Relaxed structures from a DFT study of interstitial H in amorphous InGaZnO4 of low density (5.24 g/cm³)

They can include metastable forms and reference structures, such as a clean host or a free molecule. Learned potentials proposed many of the starting structures, and made any amorphous part.

A periodic cell (24 Ga, 1 H, 24 In, 96 O and 24 Zn atoms, charge +1), relaxed in r2SCAN:
169
Lattice="13.4749 0 0 0 13.4749 0 0 0 13.4749" pbc="T T T"
O 8.338 3.65 0.186
In 7.056 5.408 0.203
O 2.78 5.485 0.232
O 9.493 12.119 0.284
Zn 11.931 6.014 0.399
O 5.475 7.272 0.358
O 10.946 1.316 0.501
O 1.373 8.818 0.49
O 11.572 4.147 0.787
Zn 10.775 9.151 0.757
O 13.331 13.435 0.944
In 1.386 6.855 1.058
O 2.86 0.484 1.164
O 10.73 7.272 1.157
Zn 0.434 10.185 1.389
O 8.856 9.346 1.472
In 9.827 2.905 1.555
O 1.438 3.728 1.686
Zn 8.881 12.914 1.937
Ga 1.351 13.102 1.908
O 7.538 6.19 2.044
O 12.174 9.622 1.975
Zn 11.881 0.672 2.143
O 13.141 6.262 2.156
Zn 5.196 6.89 2.19
Zn 9.011 7.338 2.152
O 5.269 4.898 2.302
O 7.264 11.74 2.347
O 8.883 1.223 2.416
O 1.471 11.364 2.421
In 13.037 4.061 2.454
O 2.887 6.716 2.508
In 3.241 4.473 2.639
Ga 3.427 0.939 2.948
O 11.708 2.439 2.931
Ga 8.383 10.361 2.925
H 9.704 5.019 3.248
In 11.784 7.581 3.188
O 9.372 4.075 3.289
O 3.664 2.623 3.542
In 7.08 4.682 3.471
O 9.669 11.631 3.511
O 4.972 0.217 3.631
O 1.808 0.271 3.589
In 11.723 10.903 3.591
O 12.336 12.89 3.63
O 10.009 6.579 3.71
Ga 6.208 12.367 3.702
O 4.994 7.491 4.033
Zn 8.18 1.557 4.15
O 6.812 2.834 4.226
Ga 3.189 7.073 4.275
O 8.017 9.168 4.294
O 10.868 9.189 4.282
O 13.115 4.229 4.531
O 5.571 10.812 4.456
In 1.383 11.838 4.525
O 0.035 10.223 4.641
Zn 5.151 2.122 4.681
O 2.937 5.282 4.721
In 11.049 3.167 4.813
O 7.451 13.168 5.001
O 12.873 7.278 5.08
O 7.701 5.717 5.183
In 6.174 8.711 5.17
O 2.24 8.227 5.29
O 9.64 1.77 5.379
Zn 9.174 12.166 5.388
Ga 9.48 6.148 5.485
Ga 9.513 9.167 5.487
In 12.273 0.127 5.599
Ga 0.455 8.704 5.551
Ga 12.64 5.585 5.743
O 10.871 4.995 5.849
O 2.923 11.771 5.928
Ga 4.585 11.108 5.961
O 12.361 2.062 6.135
Zn 0.488 3.093 6.148
Ga 3.228 4.55 6.347
O 0.481 12.69 6.264
O 5.375 1.431 6.534
O 9.743 7.689 6.475
O 4.629 9.373 6.545
Ga 6.621 0.098 6.65
O 5.043 4.324 6.574
O 9.21 10.594 6.57
O 10.626 12.822 6.619
O 2.379 2.902 6.667
O 6.826 7.767 6.996
O 0.084 4.807 7.093
In 6.774 5.543 7.058
Zn 2.837 8.628 7.11
O 5.728 12.031 7.097
In 9.752 1.199 7.323
O 0.888 9.095 7.335
In 2.008 12.618 7.643
Ga 5.617 2.882 7.658
O 7.334 3.404 7.758
O 2.688 5.592 7.806
O 7.924 0.365 7.889
O 8.769 5.677 7.873
Zn 8.694 7.602 8.096
Zn 10.129 11.308 8.125
Zn 5.574 8.598 8.189
Ga 2.672 2.404 8.457
O 10.18 2.892 8.535
Ga 1.04 5.073 8.618
Ga 8.77 4.075 8.732
O 3.676 8.223 8.777
O 3.569 11.673 8.874
Ga 5.386 11.701 8.891
O 2.245 0.712 8.991
O 6 5.893 9.026
In 0.12 9.879 8.994
O 4.394 2.824 9.056
O 10.16 0.235 9.297
In 4.006 6.231 9.304
O 11.729 10.861 9.326
O 0.79 11.843 9.321
O 1.42 3.412 9.363
O 6.056 10.045 9.363
O 12.642 1.206 9.621
O 0.279 6.354 9.602
O 8.838 11.41 9.64
Zn 12.427 12.793 9.586
O 8.697 8.499 9.741
Ga 8.272 13.188 9.678
Ga 10.953 1.852 9.859
O 6.389 12.82 9.903
Ga 7.737 10.034 10.116
Zn 0.608 2.062 10.503
O 8.311 4.279 10.481
Zn 3.702 9.067 10.567
In 2.568 12.402 10.574
Zn 7.01 5.758 10.668
O 3.296 5.128 10.879
O 13.419 8.959 10.927
O 5.029 7.788 11.103
In 4.58 3.465 11.166
Ga 0.627 6.987 11.204
Zn 5.769 0.425 11.302
O 8.31 0.531 11.413
O 2.678 10.458 11.375
In 11.842 10.43 11.463
O 6.137 2.214 11.607
O 10.433 2.272 11.558
O 2.251 7.77 11.625
Zn 9.119 8.075 11.596
O 11.846 12.617 11.682
In 8.166 2.703 11.799
O 4.035 13.307 11.815
O 1.358 0.13 11.929
O 7.505 9.768 11.968
O 5.743 4.997 12.115
O 0.105 2.901 12.151
O 7.865 6.792 12.171
Ga 1.418 9.463 12.24
O 3.073 2.613 12.399
In 4.057 6.465 12.427
Zn 6.393 8.256 12.431
O 10.354 9.384 12.357
In 10.094 0.155 12.456
Ga 13.401 12.76 12.727
Ga 2.923 0.858 12.831
O 0.094 6.164 12.779
O 0.082 10.89 12.819
Zn 11.847 2.786 12.867
In 1.573 3.981 13.017
Zn 8.597 10.551 13.278

A periodic cell (24 Ga, 24 In, 96 O and 24 Zn atoms), relaxed in r2SCAN:
168
Lattice="13.4749 0 0 0 13.4749 0 0 0 13.4749" pbc="T T T"
O 8.321 3.61 0.085
In 7.082 5.441 0.187
O 9.425 12.239 0.191
O 2.826 5.511 0.313
O 5.533 7.237 0.426
O 10.872 1.366 0.466
Zn 12.076 5.897 0.536
O 1.297 8.836 0.533
O 13.339 0.148 0.764
Zn 10.492 8.834 0.922
O 11.663 4.015 0.973
O 2.853 0.482 1.069
In 1.414 6.886 1.149
O 10.736 6.984 1.302
O 8.726 9.459 1.362
Zn 0.286 10.164 1.443
In 9.684 2.857 1.511
O 1.467 3.734 1.755
Ga 1.273 13.148 1.794
Zn 11.802 0.658 2.019
O 7.698 5.953 2.041
O 12.047 9.485 2.009
Zn 8.91 12.843 1.954
Zn 5.09 6.926 2.24
O 13.216 6.241 2.272
O 1.459 11.399 2.253
O 7.246 11.742 2.329
O 5.222 4.969 2.427
Zn 9.544 5.948 2.448
O 9.161 1.105 2.562
In 13.089 3.937 2.616
O 2.938 6.815 2.567
In 3.235 4.478 2.711
Ga 3.403 0.944 2.859
Ga 8.329 10.306 2.898
O 9.583 4.06 3.177
O 12.082 2.098 3.326
In 11.85 7.63 3.324
O 12.486 12.764 3.297
O 9.665 11.539 3.442
O 1.764 0.315 3.464
O 3.666 2.596 3.532
In 7.034 4.646 3.526
O 4.904 0.169 3.599
In 11.714 10.896 3.613
Ga 6.199 12.371 3.677
O 6.78 2.689 3.879
O 10.14 6.744 4.062
O 5.012 7.498 4.118
Zn 8.264 1.559 4.189
Ga 3.201 7.096 4.357
O 8.031 9.291 4.414
O 5.525 10.818 4.418
In 1.382 11.859 4.373
O 0.156 10.175 4.496
Zn 5.188 2.035 4.611
O 11.055 9.258 4.571
O 13.01 4.272 4.651
O 2.865 5.303 4.748
In 10.889 3.338 4.789
O 7.468 13.161 4.936
In 12.431 0.503 5.021
O 7.704 5.655 5.232
O 12.962 7.29 5.186
In 6.174 8.773 5.205
Zn 9.232 12.172 5.319
O 2.281 8.254 5.38
O 9.321 2.274 5.586
Ga 0.498 8.76 5.582
Ga 9.55 9.205 5.556
Ga 9.458 6.165 5.717
Ga 12.586 5.641 5.871
Ga 4.551 11.174 5.918
O 2.851 11.733 5.859
O 10.768 13.1 5.935
O 0.462 12.91 5.986
O 10.856 5.028 6.087
O 12.134 2.112 6.281
Zn 0.281 3.115 6.344
Ga 3.143 4.532 6.362
O 5.462 1.433 6.48
O 4.968 4.295 6.543
Ga 6.736 0.115 6.619
O 9.672 7.778 6.634
O 4.644 9.467 6.592
O 9.31 10.684 6.644
O 2.238 2.92 6.694
O 6.755 7.769 7.028
O 5.735 12.087 7.021
In 10.087 1.19 7.143
In 6.684 5.539 7.069
O 0.027 4.853 7.227
Zn 2.844 8.795 7.163
O 0.895 9.252 7.353
In 1.831 12.618 7.496
Ga 5.546 2.862 7.637
O 8.148 0.34 7.733
O 7.21 3.483 7.841
O 2.673 5.568 7.849
O 8.718 5.696 7.837
Zn 8.545 7.614 8.171
Zn 5.536 8.643 8.222
Zn 10.018 10.829 8.372
Ga 2.599 2.382 8.456
O 10.139 2.849 8.545
Ga 8.765 4.057 8.662
Ga 1.049 5.074 8.71
O 3.643 8.28 8.827
O 3.5 11.667 8.75
Ga 5.32 11.764 8.798
O 2.221 0.657 8.87
O 4.332 2.79 9.041
O 5.946 5.962 9.04
O 10.36 0.15 9.145
In 0.096 9.835 9.085
O 0.655 11.864 9.21
In 3.953 6.291 9.328
O 1.414 3.4 9.435
O 5.971 10.125 9.383
O 11.651 10.662 9.442
Zn 12.276 12.788 9.53
Ga 8.342 13.222 9.502
O 12.69 1.224 9.669
O 0.365 6.411 9.679
O 8.657 8.628 9.744
O 6.389 12.939 9.687
Ga 10.991 1.849 9.817
O 8.79 11.434 9.759
Ga 7.612 10.104 10.196
O 8.345 4.347 10.424
In 2.505 12.451 10.421
Zn 0.599 2.073 10.613
Zn 6.994 5.764 10.65
Zn 3.702 9.125 10.625
O 3.283 5.178 10.913
O 13.43 8.935 11.026
Zn 5.723 0.496 11.091
In 4.556 3.499 11.144
O 8.379 0.614 11.187
O 5.028 7.862 11.18
Ga 0.676 7.007 11.303
O 2.584 10.517 11.312
O 6.134 2.247 11.522
O 10.479 2.282 11.524
Zn 9.093 8.113 11.586
In 11.807 10.377 11.593
O 11.812 12.592 11.638
In 8.176 2.731 11.671
O 2.29 7.813 11.726
O 4.008 13.356 11.651
O 1.342 0.179 11.81
O 7.431 9.829 12.014
O 5.741 5.013 12.115
O 7.844 6.818 12.131
O 0.111 2.969 12.22
Ga 1.412 9.514 12.301
In 10.083 0.2 12.36
O 3.059 2.642 12.38
In 4.076 6.49 12.47
Zn 6.407 8.284 12.518
O 10.348 9.279 12.457
Ga 13.393 12.795 12.627
Ga 2.924 0.864 12.744
O 0.058 10.933 12.844
Zn 11.862 2.779 12.913
O 0.176 6.104 12.851
In 1.591 4.022 13.093
Zn 8.573 10.625 13.286

A periodic cell (24 Ga, 24 In, 96 O and 24 Zn atoms), relaxed in HSE06:
168
Lattice="13.4749 0 0 0 13.4749 0 0 0 13.4749" pbc="T T T"
O 8.377 3.613 0.047
In 7.135 5.431 0.158
O 9.376 12.265 0.173
O 2.756 5.54 0.26
O 5.52 7.216 0.414
O 10.917 1.345 0.489
Zn 12.015 5.912 0.525
O 1.348 8.826 0.51
O 13.416 0.08 0.773
O 11.702 4.011 0.914
Zn 10.492 8.836 0.916
O 2.904 0.434 1.073
In 1.348 6.874 1.122
O 10.685 6.986 1.328
O 8.733 9.481 1.364
Zn 0.312 10.122 1.429
In 9.705 2.846 1.489
O 1.44 3.756 1.792
Ga 1.35 13.065 1.791
Zn 8.867 12.874 1.939
Zn 11.939 0.663 2.006
O 7.69 5.797 2.044
O 12.063 9.476 2.005
Zn 4.941 6.955 2.189
O 13.169 6.245 2.269
O 1.473 11.335 2.299
O 7.23 11.735 2.338
O 8.969 1.17 2.475
O 5.089 5.017 2.492
Zn 9.527 5.895 2.491
In 13.027 3.954 2.603
O 2.847 6.808 2.573
In 3.148 4.462 2.816
Ga 3.421 0.926 2.862
Ga 8.336 10.322 2.899
O 9.858 4.041 3.129
O 12.147 2.066 3.338
In 11.799 7.616 3.316
O 12.503 12.741 3.327
O 9.667 11.566 3.422
O 1.804 0.26 3.453
O 3.646 2.577 3.545
O 4.937 0.19 3.591
In 6.831 4.74 3.59
In 11.71 10.887 3.589
Ga 6.208 12.375 3.693
O 6.75 2.79 3.974
O 10.081 6.775 4.072
O 4.961 7.548 4.081
Zn 8.237 1.641 4.166
Ga 3.163 7.122 4.348
O 8.001 9.317 4.412
O 5.505 10.84 4.434
In 1.361 11.854 4.405
O 11.004 9.26 4.508
Zn 5.178 2.016 4.625
O 13.032 4.282 4.637
O 0.109 10.207 4.57
In 10.944 3.321 4.81
O 2.857 5.335 4.795
O 7.468 13.177 4.943
In 12.432 0.491 5.035
O 7.684 5.66 5.243
O 12.927 7.303 5.172
In 6.141 8.789 5.182
Zn 9.246 12.186 5.302
O 2.246 8.262 5.38
Ga 9.532 9.198 5.535
O 9.359 2.258 5.554
Ga 0.465 8.759 5.595
Ga 9.454 6.163 5.721
Ga 12.592 5.647 5.855
Ga 4.538 11.186 5.937
O 2.84 11.741 5.881
O 0.486 12.953 5.998
O 10.772 13.113 5.952
O 10.865 5.038 6.066
O 12.16 2.114 6.273
Zn 0.305 3.128 6.327
Ga 3.142 4.563 6.406
O 5.471 1.443 6.503
Ga 6.74 0.12 6.622
O 4.966 4.336 6.583
O 9.67 7.786 6.624
O 4.626 9.471 6.58
O 9.338 10.686 6.614
O 2.264 2.939 6.709
O 6.745 7.781 6.994
O 5.729 12.102 7.028
In 10.071 1.193 7.135
In 6.696 5.558 7.086
O 0.054 4.87 7.199
Zn 2.828 8.774 7.165
O 0.868 9.19 7.378
In 1.846 12.656 7.503
Ga 5.554 2.881 7.641
O 8.145 0.355 7.743
O 7.212 3.509 7.847
O 8.733 5.698 7.828
O 2.669 5.591 7.886
Zn 8.552 7.623 8.156
Zn 5.538 8.659 8.199
Zn 10.031 10.861 8.345
Ga 2.623 2.394 8.465
O 10.135 2.839 8.541
Ga 8.776 4.062 8.654
Ga 1.032 5.086 8.708
O 3.664 8.256 8.811
O 3.524 11.694 8.758
Ga 5.341 11.772 8.807
O 2.24 0.672 8.877
O 5.977 6.004 9.043
O 10.369 0.149 9.126
O 4.351 2.8 9.052
In 0.085 9.867 9.066
O 0.675 11.871 9.19
In 3.987 6.282 9.335
O 1.424 3.413 9.419
O 5.995 10.13 9.362
O 11.66 10.689 9.437
Zn 12.288 12.796 9.534
Ga 8.356 13.221 9.506
O 12.687 1.228 9.682
O 0.272 6.345 9.709
O 8.652 8.617 9.742
O 8.793 11.43 9.734
O 6.414 12.93 9.706
Ga 10.984 1.836 9.81
Ga 7.625 10.101 10.187
O 8.358 4.329 10.417
In 2.526 12.435 10.422
Zn 0.584 2.119 10.586
Zn 3.67 9.088 10.61
Zn 7.009 5.748 10.655
O 3.352 5.148 10.901
O 13.42 8.956 10.985
Zn 5.753 0.467 11.128
O 8.428 0.62 11.182
In 4.589 3.474 11.167
O 5.003 7.842 11.191
Ga 0.621 7.013 11.292
O 2.586 10.506 11.304
O 6.163 2.229 11.524
O 10.508 2.263 11.526
Zn 9.104 8.119 11.577
In 11.815 10.37 11.579
In 8.197 2.719 11.663
O 2.256 7.797 11.663
O 11.826 12.58 11.657
O 4.034 13.325 11.656
O 1.381 0.126 11.827
O 7.435 9.818 12.002
O 5.767 4.993 12.132
O 7.854 6.82 12.137
O 0.169 2.94 12.243
Ga 1.412 9.493 12.274
In 10.11 0.201 12.383
O 3.116 2.608 12.427
O 10.372 9.274 12.447
In 4.074 6.462 12.462
Zn 6.393 8.273 12.504
Ga 13.421 12.758 12.624
Ga 2.953 0.822 12.749
O 0.058 10.9 12.832
Zn 11.886 2.777 12.889
O 0.089 6.202 12.854
In 1.64 3.944 13.153
Zn 8.538 10.637 13.297

A periodic cell (24 Ga, 1 H, 24 In, 96 O and 24 Zn atoms, charge +1), relaxed in r2SCAN:
169
Lattice="13.4749 0 0 0 13.4749 0 0 0 13.4749" pbc="T T T"
O 8.29 3.627 0.186
In 7.032 5.396 0.165
O 2.749 5.521 0.243
Zn 11.786 6.035 0.255
O 10.311 7.223 0.279
O 5.452 7.306 0.347
O 9.492 12.153 0.31
O 10.924 1.339 0.509
O 1.256 8.805 0.481
Zn 10.803 9.074 0.708
O 11.509 4.177 0.761
O 13.321 0.027 0.931
O 2.845 0.507 1.149
In 1.283 6.843 1.051
Zn 0.364 10.188 1.39
In 9.786 2.902 1.545
O 8.911 9.351 1.492
O 1.353 3.846 1.678
Zn 9.049 7.322 1.873
Ga 1.333 13.136 1.894
O 7.522 6.217 2.002
O 12.104 9.525 2.028
Zn 8.87 12.931 1.951
Zn 11.87 0.716 2.148
O 12.894 6.395 2.056
Zn 5.332 6.933 2.184
O 5.24 4.948 2.308
In 12.943 4.156 2.421
O 1.405 11.389 2.382
O 7.278 11.742 2.361
O 8.885 1.231 2.459
In 3.2 4.529 2.635
O 2.701 6.713 2.554
Ga 3.438 0.96 2.919
O 11.669 2.494 2.924
Ga 8.395 10.36 2.933
H 9.696 5.05 3.108
O 9.338 4.138 3.238
In 7.063 4.702 3.442
In 11.869 7.724 3.371
O 3.654 2.653 3.498
O 10.048 6.732 3.497
O 9.676 11.634 3.531
O 4.98 0.241 3.613
O 1.83 0.272 3.577
In 11.721 10.946 3.614
O 12.341 12.924 3.625
Ga 6.21 12.382 3.705
O 4.991 7.554 3.977
Zn 8.16 1.583 4.179
O 6.794 2.864 4.212
Ga 3.197 7.106 4.257
O 8.046 9.224 4.349
O 5.581 10.821 4.446
O 13.159 4.292 4.494
O 10.962 9.283 4.506
In 1.41 11.845 4.499
O 0.089 10.209 4.57
Zn 5.13 2.155 4.668
O 2.992 5.319 4.738
In 11.055 3.204 4.815
O 7.444 13.193 5.013
O 7.728 5.771 5.123
O 12.966 7.31 5.146
In 6.2 8.698 5.179
Ga 9.492 6.266 5.292
O 2.301 8.271 5.313
O 9.598 1.888 5.416
Zn 9.165 12.194 5.401
In 12.313 0.152 5.612
Ga 0.533 8.764 5.582
Ga 9.496 9.247 5.584
O 10.875 5.113 5.693
Ga 12.678 5.601 5.746
O 2.941 11.729 5.909
Ga 4.615 11.093 5.962
O 12.416 2.104 6.063
Zn 0.55 3.124 6.082
O 0.507 12.673 6.254
Ga 3.28 4.585 6.359
O 5.377 1.465 6.523
O 9.719 7.689 6.454
O 2.421 2.93 6.642
O 5.096 4.365 6.573
O 4.692 9.371 6.569
O 10.631 12.884 6.585
Ga 6.597 0.109 6.664
O 9.181 10.671 6.652
In 6.848 5.57 7.05
O 6.872 7.757 6.986
O 0.072 4.788 7.098
Zn 2.898 8.657 7.127
O 5.712 12.044 7.111
In 9.703 1.221 7.326
O 0.949 9.172 7.349
In 2.059 12.565 7.628
Ga 5.639 2.913 7.652
O 7.367 3.402 7.752
O 2.697 5.598 7.817
O 7.905 0.346 7.904
O 8.79 5.675 7.949
Zn 8.823 7.572 8.193
Zn 5.633 8.545 8.221
Zn 10.144 11.397 8.175
Ga 2.694 2.387 8.425
O 10.19 2.892 8.546
Ga 1.054 5.06 8.613
Ga 8.776 4.065 8.771
O 3.703 8.234 8.789
O 2.324 0.677 8.932
O 3.611 11.591 8.901
Ga 5.44 11.616 8.905
O 4.402 2.857 9.038
O 6.004 5.933 9.007
In 0.142 9.886 9.018
O 10.142 0.221 9.276
O 1.434 3.385 9.336
In 4.01 6.242 9.325
O 6.205 9.995 9.336
O 11.771 10.915 9.304
O 0.833 11.848 9.316
O 12.651 1.224 9.585
O 0.282 6.345 9.59
Zn 12.513 12.815 9.572
O 8.886 11.387 9.72
Ga 8.261 13.149 9.698
Ga 10.947 1.823 9.855
O 8.842 8.405 9.889
O 6.387 12.79 9.91
Ga 7.854 9.94 10.196
Zn 0.581 2.105 10.506
O 8.281 4.263 10.508
Zn 6.998 5.774 10.648
Zn 3.657 9.067 10.579
In 2.599 12.399 10.566
O 3.255 5.142 10.885
O 13.382 8.975 10.933
O 4.992 7.792 11.103
In 4.547 3.468 11.158
Ga 0.618 6.976 11.196
Zn 5.764 0.408 11.291
O 8.297 0.525 11.418
O 2.639 10.463 11.396
In 11.813 10.496 11.433
O 6.097 2.202 11.606
O 10.424 2.252 11.551
O 2.215 7.788 11.632
O 11.856 12.677 11.663
In 8.127 2.678 11.801
O 4.027 13.319 11.82
O 1.353 0.141 11.904
Zn 9.302 7.89 11.857
O 7.45 9.816 12.018
O 5.695 4.994 12.101
O 0.077 2.92 12.151
O 7.787 6.782 12.157
Ga 1.365 9.475 12.247
O 3.032 2.635 12.393
In 4.037 6.479 12.443
Zn 6.386 8.276 12.408
O 10.306 9.562 12.364
In 10.087 0.162 12.462
Ga 13.396 12.792 12.725
Ga 2.903 0.877 12.814
O 0.065 6.126 12.755
O 0.038 10.918 12.841
Zn 11.819 2.798 12.864
In 1.542 4.022 13.004
Zn 8.627 10.576 13.258

A periodic cell (24 Ga, 1 H, 24 In, 96 O and 24 Zn atoms, charge +1), relaxed in HSE06:
169
Lattice="13.4749 0 0 0 13.4749 0 0 0 13.4749" pbc="T T T"
O 8.347 3.6 0.15
In 7.151 5.372 0.097
O 2.638 5.539 0.159
Zn 11.714 6.053 0.262
O 10.237 7.243 0.296
O 5.397 7.326 0.314
O 9.446 12.174 0.28
O 10.959 1.341 0.504
O 1.347 8.822 0.5
Zn 10.777 9.084 0.734
O 11.517 4.18 0.757
In 1.215 6.85 0.996
O 13.332 13.456 0.965
O 2.854 0.467 1.198
Zn 0.383 10.154 1.408
In 9.816 2.892 1.542
O 8.877 9.365 1.496
O 1.369 3.781 1.738
Zn 8.982 7.34 1.89
Zn 8.839 12.93 1.933
Ga 1.339 13.092 1.929
O 7.475 6.176 1.958
O 12.106 9.514 2.046
O 12.851 6.387 2.062
Zn 5.319 6.898 2.136
Zn 11.887 0.723 2.169
In 12.944 4.179 2.412
O 5.159 4.963 2.441
O 1.387 11.358 2.447
O 7.256 11.754 2.368
O 8.944 1.222 2.459
O 2.537 6.627 2.57
In 3.148 4.516 2.774
O 11.683 2.519 2.922
Ga 8.373 10.371 2.937
Ga 3.409 0.949 2.968
H 9.665 5.045 3.073
O 9.312 4.138 3.186
In 7.033 4.684 3.434
In 11.832 7.714 3.369
O 10.008 6.738 3.486
O 9.665 11.625 3.52
O 4.966 0.246 3.624
O 1.804 0.253 3.606
O 3.609 2.632 3.568
In 11.7 10.933 3.628
Ga 6.201 12.401 3.71
O 12.307 12.912 3.658
O 4.887 7.659 3.864
O 6.782 2.823 4.114
Zn 8.196 1.599 4.167
Ga 3.132 7.145 4.204
O 7.984 9.25 4.35
O 13.178 4.31 4.476
O 10.902 9.269 4.472
O 5.543 10.86 4.451
O 0.03 10.249 4.649
In 1.384 11.845 4.55
Zn 5.142 2.138 4.67
In 11.089 3.197 4.817
O 2.989 5.377 4.793
O 7.445 13.2 5.015
O 7.746 5.692 5.115
O 12.926 7.328 5.139
In 6.091 8.739 5.106
Ga 9.483 6.242 5.268
O 2.252 8.291 5.292
O 9.602 1.941 5.431
Zn 9.168 12.19 5.39
In 12.326 0.15 5.63
Ga 0.494 8.772 5.596
Ga 9.445 9.233 5.567
O 10.889 5.113 5.655
Ga 12.685 5.611 5.721
O 2.936 11.816 5.926
O 12.457 2.104 6.028
Ga 4.593 11.147 5.972
Zn 0.577 3.151 6.071
O 0.5 12.683 6.305
Ga 3.299 4.629 6.396
O 9.68 7.673 6.435
O 5.406 1.484 6.53
O 4.625 9.425 6.542
O 5.108 4.389 6.589
O 9.225 10.668 6.635
O 10.624 12.917 6.568
Ga 6.607 0.119 6.668
O 2.443 2.974 6.66
O 6.711 7.718 6.835
In 6.861 5.605 7.037
O 0.093 4.826 7.073
Zn 2.872 8.642 7.115
O 5.716 12.064 7.117
In 9.688 1.228 7.316
O 0.915 9.132 7.369
Ga 5.651 2.937 7.652
O 7.378 3.416 7.738
In 2.081 12.626 7.653
O 2.713 5.642 7.847
O 7.911 0.353 7.91
O 8.808 5.668 7.954
Zn 5.621 8.578 8.143
Zn 10.175 11.416 8.159
Zn 9.064 7.505 8.268
Ga 2.717 2.42 8.435
O 10.189 2.883 8.537
Ga 1.056 5.117 8.595
Ga 8.776 4.052 8.759
O 3.719 8.223 8.763
O 2.342 0.718 8.939
O 3.646 11.638 8.916
Ga 5.473 11.612 8.909
O 4.429 2.858 9.045
O 6.041 5.921 8.996
In 0.153 9.934 9.005
O 10.152 0.222 9.252
O 1.451 3.444 9.307
In 4.066 6.251 9.338
O 6.262 9.984 9.277
O 11.801 10.949 9.31
O 0.873 11.869 9.323
O 12.651 1.253 9.602
O 0.206 6.316 9.603
Zn 12.573 12.839 9.611
O 8.911 11.38 9.698
Ga 8.289 13.137 9.695
Ga 10.936 1.815 9.844
O 8.95 8.42 9.891
O 6.429 12.762 9.928
Ga 7.894 9.924 10.159
Zn 0.512 2.266 10.455
O 8.297 4.231 10.5
Zn 7.005 5.737 10.636
Zn 3.61 9.004 10.568
In 2.636 12.367 10.595
O 3.354 5.098 10.868
O 13.377 9.018 10.897
O 4.96 7.733 11.081
In 4.6 3.433 11.171
Ga 0.539 7.019 11.179
Zn 5.804 0.362 11.324
O 8.357 0.518 11.409
O 2.645 10.435 11.389
In 11.826 10.495 11.428
O 10.455 2.248 11.544
O 6.141 2.167 11.592
O 2.169 7.776 11.59
O 11.893 12.67 11.683
In 8.16 2.646 11.782
Zn 9.313 7.912 11.876
O 4.082 13.248 11.858
O 1.426 0.032 11.991
O 7.479 9.766 11.975
O 5.733 4.956 12.14
O 7.793 6.781 12.119
O 0.125 2.933 12.184
Ga 1.373 9.461 12.253
O 3.13 2.553 12.449
In 4.037 6.427 12.444
Zn 6.356 8.256 12.372
O 10.332 9.59 12.385
In 10.129 0.16 12.473
O 13.39 6.336 12.758
Ga 13.425 12.746 12.763
Ga 2.963 0.788 12.859
Zn 11.838 2.812 12.858
O 0.028 10.876 12.862
In 1.648 3.858 13.116
Zn 8.613 10.573 13.239
